Relaxed point defects in Be3As2 (I-42d)

Each is one defect in a periodic cell, named by the atoms that it adds and removes. Nearby atoms may have rearranged, and its site needn't be the most stable one. Unless it was free, the lattice is the bulk crystal's, which may come from another functional.

Be in place of one As atom (As19Be31, charge +1), loosely relaxed in r2SCAN:
50
Lattice="7.9659 2.6553 -5.233 -2.6553 7.9659 -5.233 7.9659 2.6553 5.233" pbc="T T T"
Be 5.253 7.929 -7.861
Be 5.181 10.538 -7.856
As 6.639 9.339 -6.618
As 3.994 6.615 -6.519
Be 7.884 5.379 -5.265
Be -0.1 7.775 -5.291
Be 5.315 7.994 -5.287
Be 2.674 5.319 -5.163
Be 2.665 7.944 -5.22
Be 7.942 8.012 -5.24
Be 7.962 10.653 -5.235
Be -2.376 7.929 -5.083
As 4.018 9.299 -3.965
As 9.301 9.329 -3.95
As 11.912 11.953 -3.974
As 3.997 3.942 -3.896
Be 9.58 3.965 -3.869
As 6.679 6.623 -3.917
As 1.314 6.65 -3.904
Be 8.248 5.367 -2.733
Be 2.641 8.012 -2.665
Be 8.004 7.968 -2.654
Be 2.646 2.639 -2.63
Be 2.646 5.241 -2.63
Be -0.005 5.297 -2.602
Be 5.306 5.336 -2.628
Be 10.488 5.506 -2.603
Be 13.327 7.953 -2.602
Be 5.319 10.618 -2.619
Be 7.955 10.605 -2.617
Be 10.592 10.586 -2.538
As 11.79 4.002 -1.473
As 6.693 4.035 -1.382
As 6.581 9.208 -1.392
As 3.937 6.648 -1.349
As 3.863 1.313 -1.19
As 1.326 3.946 -1.247
As 14.653 6.579 -1.236
As 9.264 6.745 -1.214
Be 13.221 5.303 -0.051
Be 5.319 5.369 -0.055
Be 5.347 2.645 -0.012
Be 2.676 5.321 -0.02
Be 7.97 5.329 -0.017
Be 10.623 5.337 -0.024
Be 5.283 7.927 0.005
As 4.035 3.968 1.29
As 9.292 3.991 1.296
As 6.637 6.628 1.323
Be 5.383 2.631 2.626

Be in place of one As atom (As19Be31, charge +3), loosely relaxed in r2SCAN:
50
Lattice="7.9659 2.6553 -5.233 -2.6553 7.9659 -5.233 7.9659 2.6553 5.233" pbc="T T T"
Be 7.824 10.687 -7.971
Be 5.265 7.902 -7.916
As 6.619 9.324 -6.597
As 9.223 11.921 -6.607
As 3.956 6.661 -6.543
Be 7.697 5.551 -5.477
Be -0.05 7.958 -5.261
Be 2.647 8.051 -5.276
Be 5.236 7.956 -5.228
Be 8.05 8.043 -5.196
Be 10.612 7.996 -5.239
Be 7.946 10.634 -5.156
As 3.936 4.001 -3.952
As 1.281 6.648 -3.958
As 6.653 6.694 -3.922
As 4 9.312 -3.938
As 9.33 9.354 -3.908
As 11.943 12 -3.916
Be 2.622 2.668 -2.655
Be 8.023 2.741 -2.724
Be 2.712 7.955 -2.662
Be 13.25 7.962 -2.652
Be -0.024 5.265 -2.627
Be 2.642 5.299 -2.582
Be 5.291 5.325 -2.621
Be 10.625 5.339 -2.632
Be 7.886 5.366 -2.568
Be 8.005 8.018 -2.64
Be 7.954 10.643 -2.622
Be 10.577 10.681 -2.542
As 6.642 3.963 -1.388
As 9.271 6.608 -1.37
As 1.314 3.982 -1.283
As 3.969 6.644 -1.32
As 14.601 6.601 -1.271
As 6.631 9.29 -1.297
As 3.871 1.387 -1.238
Be 10.647 7.914 -0.094
Be 5.326 2.652 -0.021
Be 5.302 5.319 -0.041
Be 7.935 5.29 -0.049
Be 10.543 5.311 0.037
Be 5.287 7.96 0.011
Be 5.303 10.52 -0.017
Be 13.287 5.362 0.054
As 3.968 3.949 1.267
As 9.247 3.987 1.309
As 6.627 6.606 1.293
Be 5.319 2.679 2.559
Be 7.973 2.658 2.635

Be in place of one As atom (As19Be31, charge +5), loosely relaxed in r2SCAN:
50
Lattice="7.9659 2.6553 -5.233 -2.6553 7.9659 -5.233 7.9659 2.6553 5.233" pbc="T T T"
Be 5.325 7.858 -7.931
Be 4.945 10.385 -7.579
Be 8.297 10.351 -7.565
As 6.64 9.34 -6.58
As 3.987 6.653 -6.544
Be 7.631 5.597 -5.603
Be 0.2 7.768 -5.5
Be 10.568 8.044 -5.297
Be 2.708 8.078 -5.305
Be 5.249 7.953 -5.201
Be 8.052 7.985 -5.159
Be 7.94 10.684 -5.141
As 6.613 6.656 -3.981
As 4.013 9.367 -3.983
As 3.963 3.964 -3.938
As 1.334 6.669 -3.941
As 9.31 9.357 -3.947
As 11.932 11.919 -3.931
Be -0.034 5.255 -2.663
Be 5.235 5.327 -2.651
Be 2.766 8.048 -2.672
Be 7.968 8.036 -2.711
Be 13.227 7.951 -2.672
Be 7.949 10.671 -2.682
Be 2.62 2.656 -2.647
Be 2.698 5.245 -2.589
Be 10.589 10.608 -2.585
Be 10.789 5.641 -2.46
Be 7.656 5.68 -2.34
As 6.613 4.051 -1.352
As 11.909 4.064 -1.362
As 3.953 6.679 -1.357
As 3.944 1.371 -1.311
As 1.304 3.988 -1.32
As 14.566 6.591 -1.301
As 9.268 6.715 -1.328
As 6.643 9.274 -1.323
Be 5.01 10.267 -0.323
Be 5.281 2.681 -0.011
Be 7.976 5.302 -0.015
Be 5.225 5.378 -0.011
Be 5.342 7.893 0.014
Be 10.705 7.936 -0.037
Be 10.498 5.35 0.067
Be 13.295 5.36 0.091
As 3.911 3.998 1.214
As 9.239 4.009 1.309
As 6.65 6.572 1.3
Be 5.312 2.723 2.448
Be 7.983 2.681 2.593

Be in place of one As atom (As19Be31, charge -1), relaxed in r2SCAN:
50
Lattice="7.9659 2.6553 -5.233 -2.6553 7.9659 -5.233 7.9659 2.6553 5.233" pbc="T T T"
Be 5.189 7.926 -7.867
As 6.581 9.261 -6.565
As 3.952 6.588 -6.521
Be -0.13 8.051 -5.291
Be 7.918 10.631 -5.276
Be 5.359 7.837 -5.244
Be 2.613 7.947 -5.236
Be 7.905 7.937 -5.237
Be 8.255 2.78 -4.963
Be 8.666 5.269 -4.773
As 4.006 9.213 -3.951
As 9.285 9.329 -3.988
As 11.896 11.956 -3.983
As 3.986 3.948 -3.937
As 6.797 6.515 -3.896
As 1.279 6.616 -3.94
Be 9.531 3.747 -3.559
Be 10.34 5.552 -2.854
Be 2.653 2.641 -2.661
Be 7.893 2.703 -2.656
Be 2.597 7.968 -2.668
Be 8.166 5.015 -2.593
Be -0.007 5.293 -2.568
Be 2.673 5.296 -2.61
Be 5.333 5.328 -2.619
Be 7.946 8.017 -2.626
Be 7.952 10.595 -2.611
Be 10.623 10.628 -2.598
Be 13.371 7.956 -2.524
As 11.615 3.976 -1.624
As 3.991 6.692 -1.355
As 6.577 9.299 -1.361
As 3.966 1.324 -1.312
As 1.387 3.971 -1.268
As 6.551 3.969 -1.281
As 9.201 6.695 -1.282
As 14.657 6.574 -1.222
Be 13.227 5.309 -0.071
Be 10.582 5.355 -0.057
Be 5.313 2.616 0.041
Be 5.268 5.338 0.009
Be 7.904 5.32 -0.033
Be 2.729 5.353 -0.031
Be 10.586 7.924 0.033
Be 5.313 7.998 0.01
As 9.269 3.985 1.283
As 6.623 6.653 1.336
As 4.062 3.984 1.364
Be 7.922 2.641 2.613
Be 5.422 2.563 2.68

Be in place of one As atom (As19Be31, charge +2, atomic moments summing to 0.5 μB), loosely relaxed in r2SCAN:
50
Lattice="7.9659 2.6553 -5.233 -2.6553 7.9659 -5.233 7.9659 2.6553 5.233" pbc="T T T"
Be 7.917 10.632 -7.969
Be 5.283 7.934 -7.933
As 3.944 6.683 -6.574
As 6.622 9.346 -6.62
As 9.251 11.906 -6.587
Be 2.635 8.028 -5.26
Be 5.241 7.981 -5.266
Be 8.002 8.038 -5.228
Be 10.589 7.963 -5.232
Be 7.929 10.62 -5.153
Be 7.833 5.286 -5.148
Be -0.107 8.009 -5.103
As 3.936 3.982 -3.955
As 1.327 6.577 -3.944
As 6.604 6.751 -3.916
As 3.998 9.314 -3.938
As 9.314 9.346 -3.904
As 11.974 12.044 -3.915
Be 8.14 2.945 -2.937
Be 7.879 5.322 -2.741
Be 10.643 5.271 -2.671
Be 2.73 7.922 -2.668
Be 13.24 7.981 -2.68
Be 2.605 2.668 -2.633
Be -0.015 5.225 -2.576
Be 5.293 5.349 -2.62
Be 7.97 8.04 -2.617
Be 7.953 10.632 -2.611
Be 2.644 5.22 -2.52
Be 10.557 10.718 -2.545
As 6.668 3.963 -1.42
As 9.273 6.571 -1.426
As 3.956 6.63 -1.293
As 14.531 6.676 -1.305
As 3.839 1.372 -1.192
As 1.271 3.918 -1.222
As 6.609 9.358 -1.24
Be 5.342 2.658 -0.058
Be 5.355 5.32 -0.065
Be 7.941 5.294 -0.08
Be 10.658 7.888 -0.122
Be 10.521 5.31 0.02
Be 13.285 5.34 0.018
Be 15.856 5.383 -0.039
Be 5.291 7.981 0.016
As 3.977 3.951 1.245
As 9.239 3.987 1.313
As 6.64 6.62 1.281
Be 5.299 2.678 2.56
Be 7.934 2.692 2.66

Be in place of one As atom (As19Be31, charge +4, atomic moments summing to 0.4 μB), loosely relaxed in r2SCAN:
50
Lattice="7.9659 2.6553 -5.233 -2.6553 7.9659 -5.233 7.9659 2.6553 5.233" pbc="T T T"
Be 5.302 7.893 -7.918
Be 7.976 10.586 -7.865
Be 5.2 10.568 -7.811
As 3.971 6.662 -6.551
As 6.638 9.327 -6.587
Be 7.667 5.579 -5.519
Be 0.055 7.885 -5.343
Be 2.67 8.049 -5.287
Be 10.599 8.018 -5.254
Be 5.233 7.964 -5.225
Be 8.056 8.017 -5.175
Be 7.949 10.652 -5.156
As 3.943 3.985 -3.949
As 1.318 6.643 -3.946
As 6.624 6.693 -3.943
As 4.005 9.331 -3.95
As 9.319 9.357 -3.92
As 11.925 11.956 -3.927
Be 2.615 2.659 -2.653
Be 2.729 7.983 -2.662
Be 7.988 8.022 -2.664
Be 13.249 7.964 -2.662
Be -0.017 5.265 -2.636
Be 2.676 5.27 -2.57
Be 5.262 5.323 -2.628
Be 10.691 5.438 -2.576
Be 7.949 10.66 -2.641
Be 10.574 10.65 -2.551
Be 7.788 5.496 -2.479
As 6.633 3.996 -1.372
As 11.894 3.988 -1.372
As 9.276 6.645 -1.362
As 3.898 1.382 -1.258
As 1.314 3.982 -1.287
As 14.589 6.607 -1.287
As 3.962 6.657 -1.328
As 6.639 9.287 -1.299
Be 5.15 10.406 -0.163
Be 10.679 7.927 -0.083
Be 5.31 2.66 -0.01
Be 5.272 5.35 -0.022
Be 7.953 5.294 -0.036
Be 10.523 5.316 0.045
Be 5.312 7.93 0.014
Be 13.295 5.378 0.067
As 3.954 3.981 1.255
As 9.243 3.991 1.306
As 6.646 6.597 1.298
Be 5.318 2.694 2.51
Be 7.978 2.667 2.62

One Be vacancy (As48Be71, charge -2), relaxed in r2SCAN:
119
Lattice="-7.9659 -7.9659 -5.233 7.9659 -7.9659 -5.233 5.3106 -5.3106 10.466" pbc="T T T"
As 1.345 -14.612 -9.155
Be 0.064 -13.329 -7.894
Be -2.65 -13.277 -7.818
Be 2.602 -13.309 -7.845
As -1.317 -14.607 -6.54
As -3.988 -11.942 -6.539
As 1.314 -11.939 -6.52
Be -2.649 -13.277 -5.255
Be -0.006 -13.273 -5.251
Be 2.651 -15.94 -5.221
Be 2.65 -13.269 -5.237
Be -2.669 -10.621 -5.205
Be 2.664 -10.62 -5.217
Be -2.691 -7.964 -5.23
Be 2.684 -7.969 -5.231
As 3.978 -17.265 -3.93
As 1.323 -14.61 -3.923
As 3.988 -11.957 -3.922
As -1.333 -11.945 -3.915
As -4.002 -9.291 -3.921
As 1.332 -9.283 -3.921
As 6.614 -9.285 -3.923
As -1.34 -6.644 -3.921
As 3.992 -6.636 -3.921
Be 7.894 -10.567 -2.658
Be 7.964 -7.968 -2.714
Be 2.65 -15.955 -2.615
Be 5.312 -15.939 -2.604
Be -2.658 -13.272 -2.631
Be 2.66 -13.285 -2.647
Be -2.671 -10.61 -2.617
Be 0.006 -10.619 -2.599
Be 2.675 -10.62 -2.624
Be 5.359 -10.591 -2.615
Be -2.668 -7.971 -2.633
Be 2.659 -7.952 -2.634
Be -2.669 -5.3 -2.605
Be -0.013 -5.298 -2.6
Be 2.661 -5.299 -2.624
As 3.992 -19.898 -1.304
As 3.981 -14.616 -1.309
As 6.642 -11.961 -1.292
As 1.337 -11.947 -1.315
As -1.321 -9.296 -1.305
As 3.98 -9.29 -1.303
As 9.28 -9.291 -1.308
As -3.984 -6.637 -1.302
As 1.32 -6.625 -1.309
As -1.334 -3.968 -1.309
Be 5.305 -18.665 0.036
Be 5.298 -15.968 0.001
Be 0.011 -15.937 0.009
Be 2.655 -15.948 -0.017
Be 0.01 -13.273 0.019
Be 5.308 -13.283 0.018
Be -2.65 -10.631 -0.014
Be -0.003 -10.639 0.014
Be 2.657 -10.613 -0.024
Be 5.311 -10.629 -0.014
Be 7.977 -10.635 -0.021
Be 10.593 -10.621 0.007
Be 0.002 -7.959 0.02
Be 5.318 -7.96 0.013
Be -2.654 -5.309 -0.029
Be -0.004 -5.278 0.002
Be 2.646 -5.293 -0.016
Be -0.005 -2.579 0.033
As 3.983 -17.274 1.317
As 1.337 -14.6 1.293
As 6.628 -14.622 1.308
As -1.329 -11.961 1.309
As 9.282 -11.966 1.304
As 3.98 -11.948 1.311
As 1.327 -9.29 1.309
As 6.636 -9.297 1.307
As -1.326 -6.632 1.309
As 3.985 -6.631 1.308
As 1.315 -3.972 1.317
Be -0.038 -15.882 2.612
Be 5.298 -15.948 2.602
Be 2.642 -13.276 2.633
Be 5.307 -13.288 2.616
Be 7.971 -13.293 2.631
Be 10.657 -10.678 2.616
Be -0.003 -10.63 2.591
Be 5.312 -10.622 2.598
Be -0.014 -7.969 2.628
Be 2.655 -7.966 2.635
Be 5.308 -7.968 2.617
Be 7.964 -7.972 2.641
Be 0.003 -5.302 2.6
Be 2.641 -2.654 2.645
Be -0.055 -13.35 2.662
Be 10.672 -13.211 2.671
As 3.973 -14.604 3.931
As 9.303 -14.598 3.924
As 1.314 -11.958 3.916
As 6.637 -11.958 3.922
As -1.333 -9.308 3.92
As 3.978 -9.293 3.928
As 9.287 -9.305 3.923
As 1.327 -6.642 3.923
As 6.636 -6.639 3.928
As 3.98 -3.983 3.932
Be -0.079 -13.271 5.198
Be 5.306 -13.276 5.212
Be 10.695 -13.278 5.201
Be 2.636 -10.63 5.25
Be -0.002 -7.979 5.203
Be 5.305 -7.958 5.222
Be 7.963 -10.626 5.256
Be 2.654 -7.959 5.261
Be 2.649 -5.318 5.259
As 1.318 -9.296 6.543
As 6.635 -9.297 6.534
As 3.986 -6.629 6.547
Be 2.65 -7.957 7.819
Be 5.31 -5.312 7.948
As 6.628 -6.658 9.162
